Relaxed surfaces of Al4Rh3Fe (Im-3m)

Miller indices refer to the conventional cell with roughly a = 5.9 Å. A slab's termination, or an adsorbate's site, needn't be the most stable one. Unless it was free, the lattice is the bulk crystal's, which may come from another functional.

A (110) slab (48 Al, 12 Fe and 36 Rh atoms), relaxed in r2SCAN with the first 32 atoms held:
96
Lattice="8.3335 0 0 0 11.7853 0 0 0 24.7569" pbc="T T F"
Rh 0 0 11.337
Fe 4.167 0 11.337
Al 2.083 1.473 11.337
Al 6.25 1.473 11.337
Fe 0 2.946 11.337
Rh 4.167 2.946 11.337
Al 2.083 4.42 11.337
Al 6.25 4.42 11.337
Rh 0 5.893 11.337
Fe 4.167 5.893 11.337
Al 2.083 7.366 11.337
Al 6.25 7.366 11.337
Fe 0 8.839 11.337
Rh 4.167 8.839 11.337
Al 2.083 10.312 11.337
Al 6.25 10.312 11.337
Rh 2.083 0 13.42
Rh 6.25 0 13.42
Al 0 1.473 13.42
Al 4.167 1.473 13.42
Rh 2.083 2.946 13.42
Rh 6.25 2.946 13.42
Al 0 4.42 13.42
Al 4.167 4.42 13.42
Rh 2.083 5.893 13.42
Rh 6.25 5.893 13.42
Al 0 7.366 13.42
Al 4.167 7.366 13.42
Rh 2.083 8.839 13.42
Rh 6.25 8.839 13.42
Al 0 10.312 13.42
Al 4.167 10.312 13.42
Al 2.083 1.473 7.034
Al 6.25 1.473 7.034
Al 2.083 4.42 7.028
Al 6.25 4.42 7.028
Al 2.083 7.366 7.034
Al 6.25 7.366 7.034
Al 2.083 10.312 7.028
Al 6.25 10.312 7.028
Fe 0 0 7.149
Fe 4.167 2.946 7.149
Fe 0 5.893 7.149
Fe 4.167 8.839 7.149
Rh 4.167 0.004 7.226
Rh 0 2.943 7.226
Rh 4.167 5.896 7.226
Rh 0 8.835 7.226
Rh 2.017 0 9.23
Rh 6.316 0 9.23
Rh 2.15 2.947 9.23
Rh 6.184 2.947 9.23
Rh 2.017 5.892 9.23
Rh 6.316 5.892 9.23
Rh 2.15 8.839 9.23
Rh 6.184 8.839 9.23
Al 4.167 1.394 9.296
Al 0 1.553 9.296
Al 0 4.339 9.294
Al 4.167 4.5 9.294
Al 4.167 7.286 9.296
Al 0 7.445 9.296
Al 0 10.231 9.294
Al 4.167 10.393 9.294
Fe 0 0 15.484
Rh 4.167 -0.001 15.47
Al 2.083 1.473 15.535
Al 6.25 1.473 15.535
Rh 0 2.947 15.47
Fe 4.167 2.946 15.484
Al 2.083 4.42 15.535
Al 6.25 4.42 15.535
Fe 0 5.893 15.484
Rh 4.167 5.892 15.47
Al 2.083 7.366 15.535
Al 6.25 7.366 15.535
Rh 0 8.84 15.47
Fe 4.167 8.839 15.484
Al 2.083 10.312 15.535
Al 6.25 10.312 15.535
Rh 2.104 0 17.542
Rh 6.229 0 17.542
Rh 2.062 2.946 17.542
Rh 6.271 2.946 17.542
Rh 2.104 5.893 17.542
Rh 6.229 5.893 17.542
Rh 2.062 8.839 17.542
Rh 6.271 8.839 17.542
Al 0 1.423 17.602
Al 4.167 1.524 17.602
Al 4.167 4.37 17.603
Al 0 4.469 17.603
Al 0 7.315 17.602
Al 4.167 7.416 17.602
Al 4.167 10.263 17.603
Al 0 10.362 17.603

A (111) slab (32 Al, 8 Fe and 24 Rh atoms, net moment 2.4 μB), relaxed in r2SCAN with the first 28 atoms held:
64
Lattice="8.3335 0 0 4.1667 7.217 0 0 0 27.9485" pbc="T T F"
Al 2.083 1.203 11.423
Al 6.25 1.203 11.423
Al 4.167 4.811 11.423
Al 8.333 4.811 11.423
Fe 0 0 12.273
Rh 4.167 0 12.273
Rh 2.083 3.609 12.273
Rh 6.25 3.609 12.273
Al 4.167 2.406 13.124
Al 8.333 2.406 13.124
Al 6.25 6.014 13.124
Al 10.417 6.014 13.124
Rh 2.083 1.203 13.974
Rh 6.25 1.203 13.974
Rh 4.167 4.811 13.974
Fe 8.333 4.811 13.974
Al 0 0 14.825
Al 4.167 0 14.825
Al 2.083 3.609 14.825
Al 6.25 3.609 14.825
Fe 4.167 2.406 15.675
Rh 8.333 2.406 15.675
Rh 6.25 6.014 15.675
Rh 10.417 6.014 15.675
Al 2.083 1.203 16.526
Al 6.25 1.203 16.526
Al 4.167 4.811 16.526
Al 8.333 4.811 16.526
Rh 10.221 3.721 7.423
Fe 4.229 7.181 7.391
Al 8.21 2.431 7.922
Al 10.333 6.109 7.922
Al 6.403 5.926 8.032
Al 4.09 2.45 8.094
Rh 2.029 1.131 8.828
Rh 4.202 4.894 8.828
Rh 6.247 1.205 8.861
Fe 8.396 4.775 8.857
Al 4.163 0.078 9.641
Al 6.181 3.573 9.641
Al 2.162 3.563 9.762
Al 8.31 0.014 9.856
Fe 4.17 2.404 10.595
Rh 8.323 2.444 10.579
Rh 6.291 5.991 10.568
Rh 10.378 6.004 10.579
Fe 4.189 7.204 17.337
Rh 6.274 3.64 17.396
Rh 10.39 3.624 17.371
Rh 8.318 7.181 17.396
Al 8.325 2.311 18.177
Al 4.15 2.416 18.216
Al 10.494 6.069 18.177
Al 6.221 6.031 18.344
Rh 2.097 1.187 19.078
Rh 6.197 1.233 19.074
Rh 4.187 4.808 19.078
Fe 8.422 4.76 19.205
Al 8.28 0.031 19.939
Al 4.116 0.115 20.012
Al 6.125 3.595 20.012
Al 2.283 3.494 20.095
Rh 8.322 2.624 20.521
Rh 10.222 5.915 20.521
